Relaxed structures from a DFT study of a Si dangling bond (backed by two N and one O) near the interface of Si2N2O on Si(001)

They can include metastable forms and reference structures, such as a clean host or a free molecule. Learned potentials proposed many of the starting structures, and made any amorphous part.

A reaction's end (FH9N50O26Si161), relaxed in r2SCAN:
247
Lattice="11.5491 0 0 0 11.5491 0 -0.0578 0.2343 28.0609" pbc="T T T"
O 7.364 7.475 0.102
N 11.335 0.23 0.161
N 3.517 3.299 0.366
Si 9.502 3.914 0.717
Si 6.545 11.464 0.655
Si 1.401 0.291 0.861
Si 5.117 3.676 0.932
Si 5.918 7.568 0.91
Si 1.359 7.715 0.879
Si 9.71 0.089 0.978
Si 10.477 7.79 0.982
Si 2.084 3.999 1.137
Si 1.905 9.766 2.005
Si 5.825 1.781 2.1
Si 9.634 5.859 2.087
Si 5.964 9.62 2.082
Si 9.539 2.053 2.239
Si 5.624 5.663 2.23
Si 9.764 9.66 2.24
Si 1.689 2.049 2.385
Si 1.933 5.956 2.365
Si 3.899 9.736 3.362
Si 3.816 1.898 3.478
Si 7.672 5.783 3.475
Si 7.639 1.969 3.583
Si 11.487 5.754 3.6
Si 7.79 9.603 3.557
Si 0.106 9.726 3.598
Si 11.378 2.018 3.724
Si 3.836 5.908 3.694
Si 3.84 3.86 4.869
Si 7.688 3.906 4.909
Si 7.691 7.693 4.912
Si -0.006 7.75 4.91
Si 3.874 7.881 4.91
Si 3.834 11.573 4.874
Si 7.707 11.563 4.904
Si 11.522 0.053 4.999
Si 11.488 3.92 5.04
Si 5.751 3.92 6.249
Si 5.764 11.596 6.248
Si 1.933 0.058 6.288
Si 1.935 3.878 6.27
Si 9.559 3.909 6.34
Si 9.614 7.738 6.294
Si 1.931 7.774 6.268
Si 5.775 7.791 6.297
Si 9.589 11.578 6.326
Si 1.928 1.982 7.65
Si 5.766 1.994 7.608
Si 1.945 5.815 7.607
Si 5.741 5.829 7.634
Si 9.591 1.974 7.668
Si 9.595 5.825 7.683
Si 1.905 9.688 7.652
Si 5.769 9.714 7.661
Si 9.584 9.664 7.682
Si -0.012 1.988 8.998
Si 3.852 2.013 8.993
Si 7.663 1.995 9.013
Si 0.016 5.792 8.979
Si 3.828 5.809 9.011
Si 7.657 5.824 9.024
Si -0.013 9.683 9.019
Si 3.835 9.708 9.018
Si 7.664 9.714 9.053
Si 0.008 7.715 10.32
Si 3.829 7.747 10.329
Si 3.84 0.119 10.367
Si 7.665 0.111 10.41
Si -0.001 3.892 10.396
Si 3.821 3.897 10.415
Si 7.667 3.894 10.412
Si 7.649 7.757 10.356
Si -0.013 11.634 10.366
Si 9.617 7.727 11.636
Si 9.619 0.104 11.731
Si 1.916 0.161 11.725
Si 5.724 7.721 11.707
Si 1.92 7.756 11.691
Si 5.73 0.125 11.774
Si 1.897 3.896 11.815
Si 5.737 3.878 11.791
Si 9.617 3.89 11.765
Si 1.905 9.739 12.954
Si 5.694 9.673 12.986
Si 9.628 9.654 12.951
Si 5.749 5.813 13.116
Si 1.922 5.872 13.114
Si 9.578 5.86 13.06
Si 9.661 1.981 13.184
Si 1.89 1.996 13.263
Si 5.721 2.01 13.258
Si 7.667 9.543 14.205
Si 3.77 9.703 14.339
Si 0.003 9.828 14.285
Si 11.495 6 14.394
Si 7.735 1.942 14.531
Si 3.85 5.808 14.508
Si 7.679 5.777 14.471
Si -0.028 2.043 14.701
Si 3.787 1.99 14.711
Si 7.654 11.37 15.593
Si 3.771 7.811 15.719
Si 7.596 7.752 15.733
Si -0.018 8.005 15.679
Si 7.82 3.892 15.909
Si 0.004 4.202 15.856
Si 3.789 11.447 15.913
Si 11.443 11.493 15.951
Si 3.799 4.014 16.085
Si 9.551 8.229 16.911
Si 5.838 10.7 16.895
Si 1.859 7.881 17.1
Si 5.645 8.189 17.055
Si 5.885 3.683 17.22
Si 9.361 11.124 17.163
Si 9.738 4.427 17.327
Si 1.798 4.668 17.339
Si 1.829 11.107 17.278
O 9.286 1.027 17.978
N 1.918 9.451 18.007
N 1.696 6.327 18.051
N 9.088 9.597 18.054
N 6.072 2.205 18.257
H 10.087 3.36 18.29
O 5.308 7.29 18.428
O 1.488 3.517 18.487
Si 9.767 6.591 18.468
N 1.926 0.659 18.625
N 6.286 4.712 18.617
Si 6.139 0.505 18.724
N 8.251 7.158 19.09
Si 1.725 2.216 19.414
Si 5.487 6.002 19.421
Si 8.845 1.48 19.459
Si 6.627 3.282 19.495
Si 8.284 8.853 19.479
N 11.016 7.063 19.645
N 4.846 11.225 19.62
Si 1.114 6.584 19.706
Si 1.651 9.469 19.715
Si 3.303 0.355 19.751
N 7.505 0.48 19.85
H 7.907 6.677 19.916
O 6.797 9.382 19.945
N 3.369 2.075 19.96
N 8.227 3.031 19.95
N 4.094 5.171 20.005
O 0.062 9.678 20.015
O 10.115 1.191 20.423
N 2.092 7.939 20.402
N 2.5 10.639 20.648
Si 4.107 3.444 20.656
Si 10.836 8.424 20.713
O 5.7 3.145 20.835
N 1.331 5.329 20.788
O 6.253 6.511 20.824
Si 5.494 10.016 20.757
N 0.804 2.496 20.925
N 9.215 8.796 20.939
Si 2.986 5.513 21.259
N 4.697 8.622 21.481
Si 7.522 0.336 21.562
Si 10.835 2.091 21.571
Si 8.418 3.277 21.666
O 10.028 3.516 21.764
Si 1.341 3.907 21.773
N 3.055 3.905 21.876
Si 3.033 8.188 21.923
N 6.056 11.148 21.979
H 7.675 4.445 22.119
Si 5.891 7.472 22.113
O -0.035 8.225 22.177
Si 2.431 10.805 22.333
N 8.733 10.982 22.327
N 8.03 1.776 22.466
Si 8.693 9.295 22.486
O 3.632 0.288 22.582
N 3.026 6.605 22.556
N 7.173 8.476 22.756
O 1.067 11.416 22.899
Si 5.143 0.42 23.117
N 2.618 9.341 23.148
N 10.734 1.445 23.193
N 5.147 2.112 23.349
Si 9.127 0.731 23.394
N 0.775 4.249 23.395
H 6.017 2.615 23.472
N 5.374 6.384 23.454
Si 11.127 8.069 23.745
H 6.846 8.719 23.691
Si 0.787 1.123 23.878
O 7.927 6.074 23.863
N 10.512 6.503 23.922
N 9.743 9.13 23.928
N 2.152 2.176 23.952
Si 3.774 5.964 23.994
Si 3.817 2.632 24.261
N 3.471 4.316 24.436
Si 11.277 5.081 24.361
Si 6.509 5.967 24.607
Si 1.845 3.745 24.703
Si 9.195 5.96 24.814
N 0.951 8.116 24.767
N 5.323 11.402 24.756
Si 2.199 9.443 24.912
O 2.759 11.174 24.946
H 3.797 11.193 24.929
N 8.472 11.581 24.884
N 9.838 4.359 24.998
H 5.693 10.481 24.956
O 6.536 4.466 25.22
Si 9.163 10.043 25.27
O 0.514 0.722 25.424
N 3.239 6.668 25.455
N 0.737 5.415 25.771
Si 1.539 6.908 25.824
O 6.409 7.095 25.786
O 3.585 9.131 25.807
H 2.468 11.539 25.802
N 4.117 2.058 25.934
Si 5.446 1.018 26.054
N 6.878 1.977 26.133
O 8.002 9.197 26.064
O 8.909 6.708 26.23
F 1.29 9.996 26.206
N 9.788 1.75 26.324
O 10.298 10.522 26.326
Si 8.263 0.987 26.368
N 1.639 3.189 26.358
Si 9.75 3.447 26.433
Si 10.96 0.469 26.543
Si 6.877 3.644 26.599
Si 7.676 7.707 26.598
Si 3.571 7.787 26.706
Si 2.959 2.419 27.145
Si 0.807 4.387 27.25
N 8.367 3.901 27.366
N 1.977 7.526 27.391
O 5.482 11.646 27.404
O 5.775 4.235 27.58
H 10.009 8.168 27.634
O 2.433 0.954 27.734
N 10.782 4.01 27.674
O 4.689 7.833 27.835
N 8.142 0.288 28

A reaction's end (FH9N50O26Si161), relaxed in r2SCAN:
247
Lattice="11.5491 0 0 0 11.5491 0 -0.0578 0.2343 28.0609" pbc="T T T"
O 7.383 7.479 0.116
N 11.269 0.315 0.201
N 3.491 3.387 0.351
Si 9.482 3.924 0.713
Si 6.515 11.485 0.678
Si 1.352 0.343 0.882
Si 5.096 3.719 0.922
Si 5.927 7.596 0.904
Si 1.401 7.781 0.906
Si 9.666 0.13 1.01
Si 10.504 7.822 0.983
Si 2.053 4.043 1.143
Si 5.79 1.816 2.101
Si 9.637 5.883 2.074
Si 5.951 9.638 2.098
Si 1.888 9.826 2.052
Si 5.615 5.693 2.225
Si 9.758 9.683 2.247
Si 9.493 2.089 2.266
Si 1.653 2.096 2.402
Si 1.925 5.995 2.37
Si 3.889 9.761 3.384
Si 3.786 1.925 3.482
Si 7.67 5.808 3.466
Si 7.596 1.999 3.599
Si 11.478 5.784 3.603
Si 7.784 9.617 3.564
Si 0.087 9.752 3.625
Si 11.346 2.054 3.739
Si 3.829 5.928 3.696
Si 3.826 0.052 4.883
Si 3.828 3.882 4.873
Si 7.669 3.936 4.914
Si 7.682 7.708 4.917
Si 11.527 7.77 4.923
Si 3.864 7.898 4.918
Si 7.691 11.582 4.906
Si 11.505 0.085 5.01
Si 11.472 3.953 5.051
Si 1.921 0.075 6.292
Si 5.753 0.064 6.255
Si 1.923 3.896 6.273
Si 5.737 3.942 6.256
Si 9.542 3.933 6.346
Si 1.921 7.786 6.273
Si 5.766 7.803 6.301
Si 9.6 7.751 6.304
Si 9.572 11.599 6.332
Si 5.761 2.01 7.61
Si 1.936 5.827 7.613
Si 5.73 5.845 7.641
Si 1.921 1.997 7.652
Si 9.581 1.992 7.671
Si 9.582 5.84 7.693
Si 1.897 9.701 7.653
Si 5.76 9.726 7.663
Si 9.574 9.679 7.685
Si -0.019 1.997 8.998
Si 3.847 2.021 8.994
Si 7.655 2.006 9.015
Si 0.008 5.799 8.982
Si 3.819 5.818 9.016
Si 7.646 5.833 9.03
Si 3.827 9.714 9.019
Si 11.529 9.691 9.019
Si 7.655 9.721 9.054
Si 0.004 7.721 10.32
Si 3.824 7.754 10.332
Si -0.016 0.09 10.364
Si 3.838 0.125 10.366
Si 7.659 0.117 10.407
Si -0.005 3.897 10.397
Si 3.818 3.903 10.416
Si 7.661 3.9 10.413
Si 7.643 7.764 10.358
Si 9.613 7.725 11.633
Si 9.614 0.102 11.724
Si 1.915 0.16 11.722
Si 5.72 7.721 11.708
Si 1.917 7.756 11.693
Si 5.729 0.124 11.773
Si 1.895 3.894 11.813
Si 5.736 3.877 11.792
Si 9.612 3.889 11.761
Si 9.626 9.651 12.943
Si 1.908 9.738 12.953
Si 5.699 9.671 12.986
Si 5.751 5.81 13.115
Si 1.924 5.867 13.112
Si 9.576 5.855 13.054
Si 9.658 1.977 13.174
Si 1.892 1.993 13.259
Si 5.724 2.006 13.255
Si 7.671 9.535 14.204
Si 3.776 9.691 14.337
Si 0.001 9.821 14.274
Si 11.494 5.984 14.383
Si 7.738 1.932 14.526
Si 3.855 5.793 14.507
Si 7.681 5.771 14.469
Si 3.792 1.981 14.705
Si 11.517 2.034 14.686
Si 7.664 11.36 15.592
Si 7.607 7.742 15.735
Si 3.786 7.795 15.716
Si -0.018 7.989 15.657
Si 0.001 4.182 15.843
Si 7.827 3.881 15.902
Si 3.802 11.438 15.905
Si 11.439 11.489 15.933
Si 3.81 3.996 16.084
Si 9.568 8.212 16.909
Si 5.851 10.685 16.892
Si 1.858 7.856 17.065
Si 5.657 8.169 17.061
Si 5.902 3.663 17.22
Si 1.829 11.101 17.242
Si 9.372 11.113 17.164
Si 9.743 4.411 17.323
Si 1.798 4.632 17.317
O 9.287 1.004 17.996
N 1.683 6.294 18.015
N 1.909 9.438 17.958
N 9.116 9.584 18.053
N 6.093 2.187 18.258
H 10.086 3.34 18.283
O 5.329 7.262 18.434
O 1.491 3.498 18.486
Si 9.778 6.574 18.468
N 1.931 0.652 18.591
N 6.318 4.687 18.617
Si 6.161 0.49 18.72
N 8.27 7.15 19.097
Si 1.728 2.195 19.41
Si 5.51 5.965 19.417
Si 8.854 1.454 19.481
Si 6.65 3.258 19.5
Si 8.321 8.844 19.48
N 4.865 11.205 19.605
Si 3.319 0.331 19.698
Si 1.116 6.545 19.668
N 11.025 7.04 19.654
Si 1.657 9.444 19.659
N 7.501 0.475 19.874
N 3.377 2.039 19.945
H 7.923 6.67 19.922
O 6.839 9.386 19.929
N 8.249 3.013 19.965
N 4.11 5.123 19.981
O 0.081 9.646 20.004
N 2.115 7.899 20.314
O 10.127 1.153 20.437
Si 4.119 3.398 20.647
N 2.515 10.613 20.581
Si 10.862 8.403 20.727
Si 5.527 9.998 20.735
O 5.712 3.113 20.836
N 1.334 5.304 20.771
O 6.285 6.443 20.829
N 0.809 2.473 20.932
N 9.244 8.785 20.951
Si 2.996 5.452 21.222
N 4.757 8.562 21.394
Si 7.5 0.33 21.589
Si 10.85 2.043 21.59
Si 8.441 3.261 21.681
O 10.055 3.477 21.786
Si 1.329 3.895 21.775
Si 3.109 8.104 21.756
N 3.047 3.86 21.853
N 6.038 11.113 21.993
H 7.707 4.438 22.126
Si 5.928 7.433 22.097
O 0.009 8.242 22.196
Si 2.414 10.768 22.253
N 8.717 10.974 22.34
N 8.034 1.768 22.485
N 3.069 6.566 22.492
Si 8.699 9.292 22.49
O 3.605 0.208 22.628
N 7.186 8.46 22.747
O 1.047 11.359 22.835
N 2.666 9.244 22.941
Si 5.114 0.327 23.176
N 10.753 1.395 23.206
Si 9.13 0.716 23.413
N 5.161 2.029 23.362
H 6.046 2.514 23.442
N 0.804 4.277 23.436
N 5.385 6.381 23.464
H 6.823 8.743 23.658
Si 11.144 8.132 23.763
Si 0.807 1.02 23.903
O 7.955 6.08 23.87
N 10.564 6.551 23.948
N 9.749 9.152 23.938
N 2.182 2.09 23.95
Si 3.775 5.931 23.965
Si 3.862 2.585 24.279
N 3.495 4.274 24.395
Si 11.324 5.131 24.431
Si 1.883 3.646 24.636
Si 6.532 5.959 24.61
Si 2.416 9.254 24.604
Si 9.227 5.987 24.82
N 0.967 8.298 24.849
N 5.279 11.368 24.81
N 8.464 11.577 24.901
N 9.868 4.385 25.002
O 2.346 10.875 24.995
H 5.431 10.407 25.086
H 3.269 11.176 25.127
O 6.541 4.453 25.204
Si 9.165 10.053 25.293
N 3.181 6.669 25.409
O 0.463 0.754 25.462
O 3.695 9.069 25.656
O 6.428 7.079 25.796
N 0.598 5.6 25.908
Si 1.511 6.998 25.893
N 4.096 2.074 25.962
Si 5.393 0.989 26.082
O 8.011 9.196 26.08
N 6.828 1.964 26.152
O 8.929 6.723 26.237
N 9.737 1.765 26.319
N 1.624 3.297 26.314
O 10.323 10.523 26.334
Si 8.222 0.993 26.376
Si 9.737 3.459 26.431
H 1.816 10.722 26.354
Si 10.916 0.502 26.581
Si 6.857 3.637 26.596
Si 7.69 7.706 26.611
Si 3.618 7.783 26.664
Si 2.925 2.493 27.144
F 1.414 10.329 27.159
Si 0.771 4.457 27.255
N 8.349 3.919 27.354
N 2.049 7.617 27.408
O 5.433 11.64 27.446
O 5.759 4.256 27.567
H 10.035 8.197 27.634
N 10.77 3.981 27.687
O 2.38 1.094 27.801
O 4.743 7.88 27.777
N 8.11 0.305 28.016

A reaction's end (FH9N50O26Si161), relaxed in r2SCAN:
247
Lattice="11.5491 0 0 0 11.5491 0 -0.0578 0.2343 28.0609" pbc="T T T"
O 7.385 7.476 0.116
N 11.258 0.342 0.187
N 3.491 3.366 0.355
Si 9.48 3.926 0.717
Si 6.515 11.492 0.671
Si 1.349 0.292 0.865
Si 5.093 3.713 0.922
Si 5.927 7.604 0.899
Si 1.417 7.747 0.933
Si 9.664 0.141 1.003
Si 10.517 7.812 0.999
Si 2.052 4.014 1.15
Si 5.793 1.815 2.103
Si 9.634 5.878 2.083
Si 5.956 9.643 2.097
Si 1.89 9.802 2.081
Si 5.607 5.696 2.216
Si 9.766 9.688 2.243
Si 9.493 2.089 2.27
Si 1.651 2.057 2.39
Si 1.924 5.96 2.385
Si 3.897 9.756 3.395
Si 3.783 1.915 3.478
Si 7.662 5.809 3.465
Si 7.596 1.999 3.602
Si 11.474 5.773 3.613
Si 7.79 9.618 3.561
Si 0.083 9.743 3.641
Si 11.351 2.043 3.737
Si 3.832 5.92 3.702
Si 3.829 0.049 4.889
Si 3.83 3.871 4.874
Si 7.667 3.936 4.916
Si 7.682 7.708 4.916
Si 11.523 7.76 4.932
Si 3.865 7.891 4.923
Si 7.694 11.581 4.908
Si 11.503 0.081 5.018
Si 11.472 3.94 5.055
Si 1.923 0.072 6.295
Si 5.756 0.061 6.259
Si 1.925 3.89 6.274
Si 5.736 3.936 6.259
Si 9.541 3.927 6.347
Si 9.597 7.744 6.309
Si 1.921 7.782 6.277
Si 5.768 7.799 6.304
Si 9.571 11.595 6.338
Si 5.763 2.007 7.614
Si 1.937 5.823 7.614
Si 5.731 5.84 7.644
Si 1.923 1.993 7.655
Si 9.579 1.989 7.675
Si 9.581 5.834 7.696
Si 1.897 9.698 7.656
Si 5.76 9.723 7.665
Si 9.573 9.675 7.688
Si -0.018 1.995 8.999
Si 3.848 2.019 8.996
Si 7.656 2.002 9.02
Si 0.009 5.796 8.983
Si 3.82 5.815 9.018
Si 7.646 5.827 9.033
Si 3.828 9.712 9.021
Si 11.529 9.688 9.02
Si 7.655 9.718 9.057
Si 0.005 7.718 10.321
Si 3.825 7.752 10.334
Si -0.015 0.088 10.365
Si 3.839 0.122 10.368
Si 7.66 0.114 10.411
Si -0.004 3.894 10.399
Si 3.82 3.9 10.418
Si 7.662 3.897 10.417
Si 7.643 7.76 10.36
Si 9.614 7.723 11.634
Si 9.616 0.1 11.726
Si 1.915 0.159 11.723
Si 5.721 7.72 11.71
Si 1.917 7.755 11.694
Si 5.729 0.122 11.776
Si 1.896 3.893 11.815
Si 5.736 3.876 11.795
Si 9.614 3.888 11.763
Si 9.628 9.649 12.944
Si 1.909 9.737 12.953
Si 5.699 9.669 12.988
Si 5.752 5.81 13.117
Si 1.925 5.867 13.113
Si 9.578 5.854 13.056
Si 9.66 1.976 13.176
Si 1.893 1.992 13.261
Si 5.725 2.005 13.257
Si 7.673 9.534 14.204
Si 3.777 9.692 14.338
Si 0.002 9.821 14.275
Si 11.495 5.984 14.385
Si 7.74 1.932 14.527
Si 3.856 5.795 14.507
Si 7.684 5.771 14.471
Si -0.03 2.035 14.687
Si 3.793 1.982 14.706
Si 7.667 11.359 15.591
Si 7.61 7.743 15.736
Si 3.787 7.796 15.717
Si -0.016 7.99 15.659
Si 0.003 4.183 15.844
Si 7.83 3.882 15.903
Si 3.804 11.438 15.905
Si 11.442 11.49 15.935
Si 3.812 3.998 16.083
Si 9.57 8.214 16.911
Si 5.853 10.687 16.89
Si 1.86 7.859 17.067
Si 5.66 8.172 17.061
Si 5.904 3.666 17.218
Si 1.832 11.103 17.244
Si 9.374 11.114 17.163
Si 9.746 4.413 17.325
Si 1.802 4.634 17.317
O 9.288 1.007 17.992
N 1.686 6.296 18.016
N 1.911 9.44 17.961
N 9.119 9.586 18.055
N 6.092 2.191 18.256
H 10.091 3.342 18.284
O 5.33 7.265 18.434
O 1.496 3.499 18.485
Si 9.78 6.576 18.47
N 1.934 0.652 18.594
N 6.321 4.69 18.615
Si 6.163 0.493 18.717
N 8.274 7.152 19.099
Si 1.732 2.197 19.41
Si 5.513 5.969 19.416
Si 8.855 1.458 19.477
Si 6.651 3.261 19.497
Si 8.322 8.847 19.481
N 4.866 11.206 19.595
Si 3.322 0.333 19.699
Si 1.119 6.547 19.668
N 11.028 7.043 19.656
Si 1.66 9.447 19.661
N 7.503 0.479 19.87
N 3.379 2.041 19.95
H 7.926 6.671 19.924
O 6.839 9.389 19.924
N 8.25 3.017 19.961
N 4.115 5.124 19.979
O 0.084 9.65 20.01
N 2.116 7.902 20.314
O 10.128 1.16 20.433
N 2.523 10.613 20.586
Si 4.124 3.398 20.65
Si 10.865 8.405 20.729
Si 5.529 10.006 20.733
O 5.717 3.114 20.836
N 1.339 5.305 20.77
O 6.286 6.452 20.829
N 0.811 2.48 20.929
N 9.246 8.786 20.955
Si 3.001 5.455 21.219
N 4.755 8.572 21.398
Si 7.497 0.336 21.587
Si 10.849 2.058 21.58
Si 8.439 3.267 21.677
O 10.053 3.49 21.777
Si 1.337 3.896 21.776
Si 3.109 8.108 21.756
N 3.055 3.865 21.857
N 6.034 11.123 21.983
H 7.705 4.444 22.121
Si 5.929 7.442 22.096
O 0.014 8.242 22.198
Si 2.419 10.773 22.258
N 8.716 10.981 22.34
N 8.036 1.774 22.482
N 3.073 6.569 22.487
Si 8.697 9.3 22.49
O 3.613 0.193 22.655
N 7.178 8.48 22.743
O 1.052 11.389 22.817
N 2.65 9.239 22.945
Si 5.124 0.319 23.198
N 10.75 1.414 23.199
Si 9.133 0.725 23.407
N 5.162 2.029 23.368
H 6.042 2.524 23.429
N 0.805 4.274 23.431
N 5.391 6.388 23.46
H 6.776 8.832 23.613
Si 11.14 8.131 23.762
Si 0.801 1.052 23.881
N 2.183 2.104 23.945
O 7.96 6.095 23.862
N 10.569 6.551 23.946
N 9.752 9.155 23.935
Si 3.782 5.941 23.959
Si 3.862 2.584 24.285
N 3.494 4.289 24.41
Si 11.324 5.127 24.421
Si 1.883 3.658 24.646
Si 6.539 5.982 24.608
Si 2.396 9.245 24.604
Si 9.228 5.995 24.814
N 5.385 11.362 24.802
N 0.944 8.301 24.878
F 2.256 10.822 24.875
N 8.502 11.585 24.906
N 9.865 4.394 24.997
H 5.271 10.406 25.112
O 6.549 4.48 25.213
Si 9.19 10.061 25.293
O 0.493 0.756 25.449
N 3.195 6.734 25.378
O 3.623 9.155 25.713
O 6.443 7.118 25.781
N 0.63 5.572 25.887
Si 1.522 6.983 25.893
N 4.101 2.074 25.962
Si 5.391 0.976 26.066
N 6.826 1.972 26.144
O 8.062 9.213 26.116
O 8.936 6.727 26.235
N 9.737 1.79 26.301
N 1.623 3.275 26.322
O 10.387 10.533 26.309
Si 8.22 1.006 26.367
Si 9.73 3.482 26.43
Si 10.922 0.555 26.562
Si 6.852 3.642 26.595
Si 7.704 7.72 26.613
H 1.948 10.808 26.64
Si 3.606 7.824 26.671
H 0.658 9.957 26.782
Si 2.93 2.471 27.145
Si 0.779 4.442 27.258
O 1.435 10.279 27.263
N 8.343 3.927 27.358
N 2.053 7.568 27.424
O 5.427 11.65 27.449
O 5.752 4.257 27.566
H 10.066 8.185 27.641
N 10.765 4.002 27.683
O 2.392 1.065 27.802
O 4.75 7.916 27.763
N 8.115 0.314 28.005

A reaction's end (FH9N50O26Si161), relaxed in r2SCAN:
247
Lattice="11.5491 0 0 0 11.5491 0 -0.0578 0.2343 28.0609" pbc="T T T"
O 7.37 7.495 0.114
N 11.272 0.301 0.189
N 3.507 3.406 0.351
Si 9.488 3.911 0.716
Si 6.517 11.493 0.665
Si 1.37 0.25 0.836
Si 5.109 3.726 0.927
Si 5.917 7.617 0.903
Si 9.675 0.128 0.995
Si 1.388 7.718 0.988
Si 10.495 7.803 1.013
Si 2.057 4 1.157
Si 5.794 1.816 2.1
Si 9.628 5.864 2.086
Si 5.95 9.65 2.101
Si 1.884 9.789 2.111
Si 5.612 5.704 2.219
Si 9.5 2.076 2.268
Si 9.758 9.685 2.251
Si 1.654 2.025 2.377
Si 1.927 5.931 2.407
Si 3.898 9.747 3.407
Si 3.783 1.908 3.474
Si 7.662 5.806 3.47
Si 7.6 1.992 3.597
Si 11.466 5.768 3.62
Si 7.784 9.616 3.566
Si 11.358 2.038 3.732
Si 3.841 5.915 3.711
Si 0.07 9.739 3.655
Si 3.827 0.047 4.891
Si 3.831 3.862 4.874
Si 7.665 3.928 4.914
Si 7.68 7.705 4.92
Si 11.519 7.755 4.94
Si 3.867 7.885 4.933
Si 7.691 11.579 4.911
Si 11.501 0.082 5.022
Si 11.472 3.931 5.056
Si 1.921 0.069 6.298
Si 5.754 0.057 6.261
Si 1.926 3.887 6.275
Si 5.737 3.929 6.26
Si 9.539 3.923 6.346
Si 9.593 7.741 6.314
Si 1.919 7.778 6.281
Si 5.769 7.794 6.311
Si 9.569 11.594 6.34
Si 5.761 2.002 7.617
Si 1.936 5.818 7.616
Si 5.731 5.833 7.646
Si 1.921 1.991 7.657
Si 9.576 1.987 7.677
Si 9.579 5.828 7.697
Si 1.896 9.695 7.658
Si 5.76 9.72 7.668
Si 9.572 9.673 7.69
Si 3.846 2.017 8.998
Si 7.654 2.001 9.022
Si 11.529 1.994 9
Si 0.007 5.793 8.984
Si 3.819 5.812 9.019
Si 7.645 5.823 9.035
Si 3.827 9.71 9.022
Si 11.527 9.687 9.022
Si 7.654 9.716 9.059
Si 0.003 7.716 10.32
Si 3.823 7.749 10.334
Si -0.017 0.087 10.366
Si 3.837 0.121 10.369
Si 7.658 0.113 10.412
Si -0.006 3.893 10.399
Si 3.817 3.898 10.419
Si 7.659 3.895 10.419
Si 7.641 7.758 10.36
Si 9.613 7.722 11.633
Si 9.614 0.101 11.727
Si 1.913 0.159 11.723
Si 5.719 7.719 11.709
Si 1.915 7.754 11.693
Si 5.727 0.122 11.776
Si 1.894 3.893 11.815
Si 5.733 3.876 11.795
Si 9.611 3.888 11.763
Si 9.625 9.649 12.943
Si 1.907 9.737 12.952
Si 5.696 9.669 12.986
Si 5.749 5.81 13.117
Si 1.923 5.867 13.113
Si 9.574 5.855 13.055
Si 9.656 1.977 13.176
Si 1.89 1.992 13.26
Si 5.722 2.006 13.257
Si 7.67 9.535 14.202
Si 3.774 9.693 14.336
Si 0 9.822 14.273
Si 11.492 5.985 14.383
Si 7.736 1.935 14.527
Si 3.852 5.797 14.507
Si 7.68 5.773 14.47
Si 3.79 1.984 14.705
Si 11.516 2.036 14.686
Si 7.664 11.361 15.586
Si 7.604 7.745 15.734
Si 3.784 7.799 15.716
Si -0.021 7.991 15.655
Si -0.001 4.184 15.842
Si 7.826 3.885 15.902
Si 3.8 11.441 15.903
Si 11.437 11.493 15.931
Si 3.807 4 16.082
Si 9.565 8.217 16.906
Si 5.85 10.692 16.888
Si 1.855 7.863 17.063
Si 5.655 8.177 17.061
Si 5.898 3.673 17.217
Si 1.827 11.11 17.24
Si 9.37 11.119 17.159
Si 9.742 4.415 17.322
Si 1.797 4.64 17.315
O 9.284 1.014 17.985
N 1.683 6.3 18.014
N 1.903 9.445 17.954
N 9.114 9.589 18.048
N 6.088 2.198 18.253
H 10.089 3.346 18.283
O 5.325 7.273 18.435
O 1.488 3.511 18.488
Si 9.775 6.579 18.464
N 1.932 0.667 18.584
N 6.31 4.697 18.615
Si 6.162 0.5 18.712
N 8.268 7.154 19.092
Si 1.727 2.208 19.41
Si 5.507 5.977 19.419
Si 8.852 1.467 19.47
Si 6.644 3.268 19.496
Si 8.315 8.85 19.474
N 11.024 7.044 19.647
N 4.865 11.216 19.592
Si 3.321 0.345 19.687
Si 1.116 6.551 19.666
Si 1.656 9.451 19.655
N 7.503 0.484 19.863
N 3.374 2.053 19.947
H 7.923 6.675 19.919
O 6.834 9.393 19.919
N 8.244 3.025 19.957
N 4.109 5.138 19.988
O 0.081 9.652 20.009
N 2.115 7.906 20.31
O 10.129 1.172 20.422
N 2.522 10.621 20.567
Si 4.117 3.409 20.652
Si 10.858 8.405 20.721
Si 5.525 10.013 20.729
O 5.711 3.123 20.834
N 1.335 5.317 20.778
O 6.281 6.458 20.832
N 0.808 2.492 20.931
N 9.239 8.789 20.945
Si 2.997 5.467 21.23
N 4.752 8.578 21.397
Si 7.499 0.341 21.579
Si 10.845 2.066 21.576
Si 8.436 3.273 21.674
O 10.049 3.499 21.773
Si 1.331 3.908 21.781
Si 3.103 8.118 21.753
N 3.05 3.875 21.862
N 6.037 11.127 21.978
H 7.699 4.448 22.119
Si 5.924 7.449 22.099
O 0.001 8.227 22.189
Si 2.419 10.793 22.235
N 8.719 10.986 22.328
N 8.035 1.778 22.476
N 3.065 6.584 22.501
Si 8.693 9.304 22.48
O 3.618 0.212 22.623
N 7.179 8.478 22.743
O 1.051 11.415 22.783
N 2.64 9.26 22.926
Si 5.123 0.33 23.184
N 10.747 1.421 23.193
Si 9.133 0.727 23.403
N 5.167 2.039 23.361
H 6.052 2.525 23.432
N 0.809 4.292 23.445
N 5.384 6.398 23.471
H 6.797 8.805 23.632
Si 11.125 8.129 23.752
Si 0.802 1.057 23.872
N 2.191 2.111 23.941
O 7.957 6.088 23.876
N 9.743 9.155 23.921
Si 3.775 5.954 23.975
N 10.56 6.551 23.963
Si 3.872 2.596 24.282
N 3.5 4.299 24.41
Si 11.328 5.137 24.444
Si 1.892 3.658 24.64
Si 6.532 5.972 24.615
Si 2.365 9.29 24.578
Si 9.224 5.981 24.832
N 0.942 8.313 24.847
F 2.276 10.865 24.825
N 5.374 11.374 24.79
N 8.495 11.582 24.895
N 9.877 4.385 25.015
H 5.304 10.412 25.091
O 6.548 4.468 25.214
Si 9.18 10.055 25.283
O 0.491 0.761 25.43
N 3.181 6.728 25.419
O 3.584 9.178 25.704
O 6.425 7.101 25.795
N 0.61 5.612 25.924
Si 1.496 7.024 25.894
N 4.117 2.093 25.96
Si 5.401 0.983 26.059
N 6.842 1.964 26.146
O 8.037 9.202 26.086
O 8.921 6.716 26.25
N 9.765 1.753 26.319
N 1.636 3.304 26.318
O 10.363 10.502 26.308
Si 8.239 0.994 26.368
Si 9.753 3.445 26.437
Si 10.956 0.48 26.558
Si 6.868 3.632 26.596
Si 7.691 7.717 26.611
Si 3.598 7.848 26.665
H 2.329 10.805 26.799
Si 2.95 2.509 27.143
H 1.561 9.523 27.249
O 1.517 10.497 27.219
Si 0.781 4.453 27.267
N 8.361 3.903 27.356
N 2.002 7.722 27.409
O 5.429 11.646 27.439
O 5.781 4.258 27.577
H 10.071 8.174 27.649
N 10.779 3.979 27.694
O 2.425 1.122 27.832
O 4.725 7.933 27.772
N 8.117 0.3 28.006
